Relaxed surfaces of AsGaZn3Ni5 (R3m)

Miller indices refer to the conventional cell with roughly a = 4.0 Å, c = 24.6 Å. A slab's termination, or an adsorbate's site, needn't be the most stable one. Unless it was free, the lattice is the bulk crystal's, which may come from another functional.

A (0001) slab with CO added as an adsorbate (As4CGa4Ni20OZn12), relaxed in RPBE with the first 22 atoms held:
42
Lattice="4.1593 7.2041 0 -4.1593 7.2041 0 0 0 22.493" pbc="T T F"
As 0 2.392 5.889
As 0 9.596 5.889
Ni 0 0.079 6.807
Ni 0 7.283 6.807
Ni -2.08 10.67 6.753
Ni 2.08 10.67 6.753
Zn 0 4.857 7.265
Zn 0 12.061 7.265
Zn -2.08 8.32 7.37
Zn 2.08 8.32 7.37
Ni 0 2.401 8.304
Ni -2.08 6.003 8.304
Ni 2.08 6.003 8.304
Ni 0 9.605 8.304
Ga 0 0 9.164
Ga -2.08 3.602 9.164
Ga 2.08 3.602 9.164
Ga 0 7.204 9.164
Ni 0 4.803 9.966
Ni -2.08 8.405 9.966
Ni 2.08 8.405 9.966
Ni 0 12.007 9.966
Zn -2.094 6.007 10.828
Zn 2.097 6.007 10.828
Zn 0 9.594 10.824
Zn 0 2.433 10.874
Ni 0.003 0.041 11.703
Ni 0.002 7.117 11.656
Ni -2.048 10.854 11.667
Ni 2.046 10.854 11.668
Zn -2.064 8.498 12.5
Zn 2.072 8.499 12.502
Zn -0.001 4.692 12.627
Zn 0 11.954 12.641
Ni 0.004 9.509 13.202
Ni -2.05 6.166 13.252
Ni 2.049 6.167 13.252
Ni 0.006 2.248 13.368
As 0 7.234 14.067
As -0.001 14.207 14.103
C 0.024 2.869 15.029
O 0.04 3.231 16.128

A (0001) slab with CO added as an adsorbate (As4CGa4Ni20OZn12), relaxed in RPBE with the first 26 atoms held:
42
Lattice="4.1593 7.2041 0 -4.1593 7.2041 0 0 0 22.493" pbc="T T F"
As 0 0.015 5.889
As 0 7.219 5.889
Ni 0 2.297 6.732
Ni -2.08 6.177 6.683
Ni 2.08 6.177 6.683
Ni 0 9.501 6.732
Zn 0 4.745 7.32
Zn 0 11.949 7.32
Zn -2.08 8.497 7.466
Zn 2.08 8.497 7.466
Ni -2.08 3.645 8.281
Ni 2.08 3.645 8.281
Ni 0 7.16 8.317
Ni 0 14.364 8.317
Zn 0 2.401 9.098
Zn -2.08 6.003 9.098
Zn 2.08 6.003 9.098
Zn 0 9.605 9.098
Ni 0 4.803 10.027
Ni -2.08 8.405 10.027
Ni 2.08 8.405 10.027
Ni 0 12.007 10.027
Ga 0 0 10.829
Ga -2.08 3.602 10.829
Ga 2.08 3.602 10.829
Ga 0 7.204 10.829
Ni -2.065 5.962 11.643
Ni 2.063 5.962 11.644
Ni 0 9.669 11.626
Ni 0 2.363 11.684
Zn -2.078 8.301 12.588
Zn 2.082 8.3 12.59
Zn -0.002 4.864 12.71
Zn -0.002 12.084 12.691
Ni 0.002 7.288 13.176
Ni -2.06 10.648 13.225
Ni 2.057 10.648 13.225
Ni 0.004 0.081 13.327
As -0.002 2.581 14.107
As -0.001 9.58 14.068
C 0.025 13.934 15.014
O 0.046 13.608 16.124

A (11-20) slab with CO added as an adsorbate (As4CGa4Ni20OZn12), relaxed in RPBE with the first 20 atoms held:
42
Lattice="7.2041 0 0 2.4014 8.513 0 0 0 20.2189" pbc="T T F"
Zn 4.696 1.763 5.554
Zn 2.386 3.452 5.604
Ga 7.259 5.014 5.631
Zn 4.868 6.766 5.579
As 7.182 0.008 5.661
Ni 7.145 2.492 5.823
Ni 4.868 4.263 5.873
Ni 2.41 6.048 5.902
Ni 2.23 0.893 5.965
Ni 7.338 7.545 5.96
Ni 3.546 2.559 7.713
As 5.978 8.498 7.71
Ni 5.961 0.753 7.804
Ga 3.664 5.145 7.802
Ni 6.133 5.899 7.777
Zn 1.114 1.861 7.932
Zn 6.023 3.329 7.851
Ni 1.255 4.304 7.857
Ni 3.527 7.845 7.865
Zn 8.473 6.745 7.982
Zn 4.862 6.76 9.721
Zn 4.749 1.878 9.769
Ni 2.418 0.77 9.867
Zn 2.416 3.36 9.913
Ni 4.883 4.322 9.855
Ga 7.293 5.153 9.945
Ni 7.147 7.848 9.862
As 7.198 0.031 9.958
Ni 7.178 2.627 10.019
Ni 2.509 5.887 9.992
Ni 5.888 0.921 11.744
Ni 3.745 7.626 11.738
Ni 6.017 6.143 11.786
Ni 3.632 2.508 11.875
Ga 3.749 5.077 12.04
As 3.608 0.061 12.067
Zn 1.151 1.751 12.094
Zn 5.99 3.474 12.079
Ni 1.298 4.332 12.098
Zn 8.501 6.878 12.089
C 8.378 4.36 13.869
O 8.319 4.375 15.028

A (11-20) slab with CO added as an adsorbate (As4CGa4Ni20OZn12), relaxed in RPBE with the first 20 atoms held:
42
Lattice="7.2041 0 0 2.4014 8.513 0 0 0 20.2189" pbc="T T F"
Zn 4.696 1.763 5.554
Zn 2.386 3.452 5.604
Ga 7.259 5.014 5.631
Zn 4.868 6.766 5.579
As 7.182 0.008 5.661
Ni 7.145 2.492 5.823
Ni 4.868 4.263 5.873
Ni 2.41 6.048 5.902
Ni 2.23 0.893 5.965
Ni 7.338 7.545 5.96
Ni 3.546 2.559 7.713
As 5.978 8.498 7.71
Ni 5.961 0.753 7.804
Ga 3.664 5.145 7.802
Ni 6.133 5.899 7.777
Zn 1.114 1.861 7.932
Zn 6.023 3.329 7.851
Ni 1.255 4.304 7.857
Ni 3.527 7.845 7.865
Zn 8.473 6.745 7.982
Zn 4.688 1.827 9.792
Zn 4.912 6.705 9.772
Ni 2.398 0.714 9.912
Zn 2.365 3.337 9.913
Ni 4.832 4.281 9.862
Ga 7.252 5.118 9.864
Ni 7.189 7.756 9.941
As 0.029 0 10.006
Ni 7.111 2.564 10.008
Ni 2.509 5.903 9.953
Ni 5.831 0.85 11.748
Ni 3.85 7.491 11.788
Ni 3.465 2.46 11.91
Ni 8.267 4.371 11.99
Ni 6.161 5.904 11.984
As 3.596 0.005 12.083
Zn 5.832 3.306 12.069
Ga 3.611 4.985 12.077
Zn 8.631 6.893 12.116
Zn 1.049 1.762 12.166
C 7.214 5.105 13.397
O 7.166 5.138 14.582

A (1 0 -1 10) slab with CO added as an adsorbate (As8CGa8Ni40OZn24), relaxed in RPBE with the first 40 atoms held:
82
Lattice="8.3185 0 0 0 14.7185 0 0 0 20.3879" pbc="T T F"
Zn 0 5.984 5.479
Zn 4.159 5.984 5.479
Ga 0 11.803 5.69
Ga 4.159 11.803 5.69
Zn 0 14.697 5.701
Zn 4.159 14.697 5.701
As 0 2.966 5.786
As 4.159 2.966 5.786
Zn 0 8.827 5.751
Zn 4.159 8.827 5.751
Ni 2.08 10.439 5.9
Ni 6.239 10.439 5.9
Ni 2.08 1.546 5.973
Ni 6.239 1.546 5.973
Ni 2.08 4.414 5.999
Ni 6.239 4.414 5.999
Ni 2.08 7.291 6.009
Ni 6.239 7.291 6.009
Ni 2.08 13.221 5.969
Ni 6.239 13.221 5.969
Zn 2.08 8.915 7.823
Zn 6.239 8.915 7.823
Ga 2.08 0.009 7.929
Ga 6.239 0.009 7.929
Ni 0 1.487 7.922
Ni 4.159 1.487 7.922
Ni 0 4.47 7.866
Ni 4.159 4.47 7.866
As 2.08 5.908 7.913
As 6.239 5.908 7.913
Ni 0 10.31 7.932
Ni 4.159 10.31 7.932
Ni 0 13.285 7.889
Ni 4.159 13.285 7.889
Zn 2.08 2.923 7.971
Zn 6.239 2.923 7.971
Ni 0 7.332 7.981
Ni 4.159 7.332 7.981
Zn 2.08 11.768 7.952
Zn 6.239 11.768 7.952
Zn 0 11.816 9.829
Zn 4.159 11.83 9.839
Ga 4.159 3.016 9.939
Ni 2.06 4.481 9.92
Ni 6.258 4.481 9.92
Ni 2.081 7.437 9.872
Ni 6.237 7.437 9.872
Ni 2.06 1.505 10.001
Ni 6.258 1.505 10.001
Ga 0 2.963 10.022
Zn 0 5.889 10.014
Zn 4.159 5.872 10.024
As 0 8.849 10.005
As 4.159 8.849 10
Zn 4.159 14.683 10.021
Ni 2.085 10.292 10.056
Ni 6.233 10.292 10.056
Ni 2.07 13.203 10.071
Ni 6.249 13.203 10.071
Zn 0 14.703 10.052
Ni 4.159 1.615 11.87
Ni 0 7.401 11.929
Ni 4.159 7.398 11.92
Ni 0 10.317 11.89
Ni 4.159 10.328 11.886
Ni 0 13.015 11.92
Ni 0 4.522 11.969
Ni 4.159 4.479 11.983
Ni 4.159 13.047 11.95
Zn 2.155 0.056 12.076
Zn 6.164 0.056 12.076
Ni 0 1.512 12.127
Zn 2.098 3.017 12.175
Zn 6.221 3.017 12.175
Ga 2.087 5.943 12.183
Ga 6.232 5.943 12.183
As 2.081 11.723 12.164
As 6.237 11.723 12.164
Zn 2.082 8.781 12.415
Zn 6.237 8.781 12.415
C 0 1.352 13.891
O 0 1.29 15.05

A (1 0 -1 10) slab with CO added as an adsorbate (As8CGa8Ni40OZn24), relaxed in RPBE with the first 40 atoms held:
82
Lattice="8.3185 0 0 0 14.7185 0 0 0 20.3879" pbc="T T F"
Zn 2.08 8.781 5.481
Zn 6.239 8.781 5.481
Zn 2.08 2.946 5.612
Zn 6.239 2.946 5.612
Ga 2.08 5.904 5.679
Ga 6.239 5.904 5.679
As 2.08 11.758 5.75
As 6.239 11.758 5.75
Zn 2.08 0.08 5.752
Zn 6.239 0.08 5.752
Ni 0 1.538 5.933
Ni 4.159 1.538 5.933
Ni 0 4.438 5.88
Ni 4.159 4.438 5.88
Ni 0 13.116 5.911
Ni 4.159 13.116 5.911
Ni 0 7.388 5.958
Ni 4.159 7.388 5.958
Ni 0 10.342 5.988
Ni 4.159 10.342 5.988
Zn 0 5.862 7.833
Zn 4.159 5.862 7.833
Ni 2.08 10.27 7.823
Ni 6.239 10.27 7.823
Ni 2.08 1.505 7.916
Ni 6.239 1.505 7.916
Ga 0 2.948 7.875
Ga 4.159 2.948 7.875
Ni 2.08 4.425 7.883
Ni 6.239 4.425 7.883
Ni 2.08 7.408 7.939
Ni 6.239 7.408 7.939
As 0 8.846 7.891
As 4.159 8.846 7.891
Ni 2.08 13.248 7.872
Ni 6.239 13.248 7.872
Zn 0 14.706 7.853
Zn 4.159 14.706 7.853
Zn 0 11.854 7.981
Zn 4.159 11.854 7.981
Ni 0.012 7.331 9.848
Ni 4.146 7.331 9.848
Ga 2.079 0.041 9.935
Ga 6.239 0.031 9.942
Zn 2.079 2.928 9.859
Zn 6.239 2.929 9.855
As 2.079 5.84 9.921
As 6.239 5.843 9.923
Zn 2.079 11.746 9.926
Zn 6.239 11.787 9.859
Ni 4.161 1.524 9.986
Ni 8.317 1.524 9.986
Ni 4.16 4.402 10.006
Ni 8.317 4.402 10.005
Ni 0.004 10.304 9.979
Ni 4.156 10.304 9.979
Ni 0.01 13.331 9.982
Ni 4.148 13.331 9.982
Zn 2.08 8.949 10.113
Zn 6.239 8.916 10.063
Ni 2.079 7.189 11.805
Ni 6.239 7.203 11.819
Ni 2.079 1.577 11.897
Ni 6.238 1.579 11.892
Ni 2.079 4.367 11.871
Ni 6.238 4.364 11.865
Ni 6.239 10.483 11.933
Ni 2.08 13.285 11.87
Ni 6.239 13.265 11.881
As -0.001 2.958 12.142
As 4.158 2.958 12.142
Zn 4.208 8.76 12.057
Zn 8.27 8.76 12.057
Ga 4.185 11.858 12.103
Ga 8.292 11.859 12.103
Zn 4.162 0.017 12.183
Zn 8.316 0.017 12.183
Ni 2.079 10.424 12.19
Zn 4.16 5.932 12.376
Zn 8.316 5.931 12.376
C 2.08 10.132 13.937
O 2.079 10.001 15.09

A (1 0 -1 10) slab with CO added as an adsorbate (As8CGa8Ni40OZn24), relaxed in RPBE with the first 40 atoms held:
82
Lattice="8.3185 0 0 0 14.7185 0 0 0 20.3879" pbc="T T F"
Zn 0 5.984 5.479
Zn 4.159 5.984 5.479
Ga 0 11.803 5.69
Ga 4.159 11.803 5.69
Zn 0 14.697 5.701
Zn 4.159 14.697 5.701
As 0 2.966 5.786
As 4.159 2.966 5.786
Zn 0 8.827 5.751
Zn 4.159 8.827 5.751
Ni 2.08 10.439 5.9
Ni 6.239 10.439 5.9
Ni 2.08 1.546 5.973
Ni 6.239 1.546 5.973
Ni 2.08 4.414 5.999
Ni 6.239 4.414 5.999
Ni 2.08 7.291 6.009
Ni 6.239 7.291 6.009
Ni 2.08 13.221 5.969
Ni 6.239 13.221 5.969
Zn 2.08 8.915 7.823
Zn 6.239 8.915 7.823
Ga 2.08 0.009 7.929
Ga 6.239 0.009 7.929
Ni 0 1.487 7.922
Ni 4.159 1.487 7.922
Ni 0 4.47 7.866
Ni 4.159 4.47 7.866
As 2.08 5.908 7.913
As 6.239 5.908 7.913
Ni 0 10.31 7.932
Ni 4.159 10.31 7.932
Ni 0 13.285 7.889
Ni 4.159 13.285 7.889
Zn 2.08 2.923 7.971
Zn 6.239 2.923 7.971
Ni 0 7.332 7.981
Ni 4.159 7.332 7.981
Zn 2.08 11.768 7.952
Zn 6.239 11.768 7.952
Zn 8.315 11.819 9.827
Ga 8.315 3.021 9.912
Ni 2.1 4.459 9.931
Ni 6.209 4.458 9.931
Ni 2.081 7.423 9.874
Ni 6.229 7.424 9.874
Zn 4.154 11.877 9.891
Zn 4.155 14.688 9.947
Ni 2.089 1.49 9.983
Ni 6.221 1.492 9.982
Zn 4.155 5.862 10.016
Zn 8.314 5.851 10.027
As 8.314 8.843 9.983
As 4.155 8.858 10.041
Zn 8.313 14.7 10.035
Ga 4.154 2.935 10.069
Ni 2.095 10.299 10.056
Ni 6.213 10.3 10.055
Ni 2.071 13.225 10.089
Ni 6.237 13.222 10.086
Ni 8.307 1.733 11.882
Ni 4.15 7.36 11.923
Ni 8.309 7.388 11.907
Ni 8.31 10.295 11.862
Ni 4.152 10.396 11.903
Ni 8.31 12.986 11.939
Ni 8.308 4.429 11.983
Ni 4.149 4.503 11.997
Zn 1.841 0.092 12.095
Zn 6.456 0.089 12.09
Ni 4.149 1.228 12.08
As 2.076 11.727 12.15
As 6.226 11.728 12.149
Ni 4.147 13.359 12.082
Zn 2.142 2.957 12.226
Zn 6.156 2.958 12.227
Ga 2.055 5.912 12.184
Ga 6.245 5.912 12.185
Zn 2.08 8.772 12.385
Zn 6.222 8.772 12.386
C 4.158 14.681 13.497
O 4.164 14.617 14.68
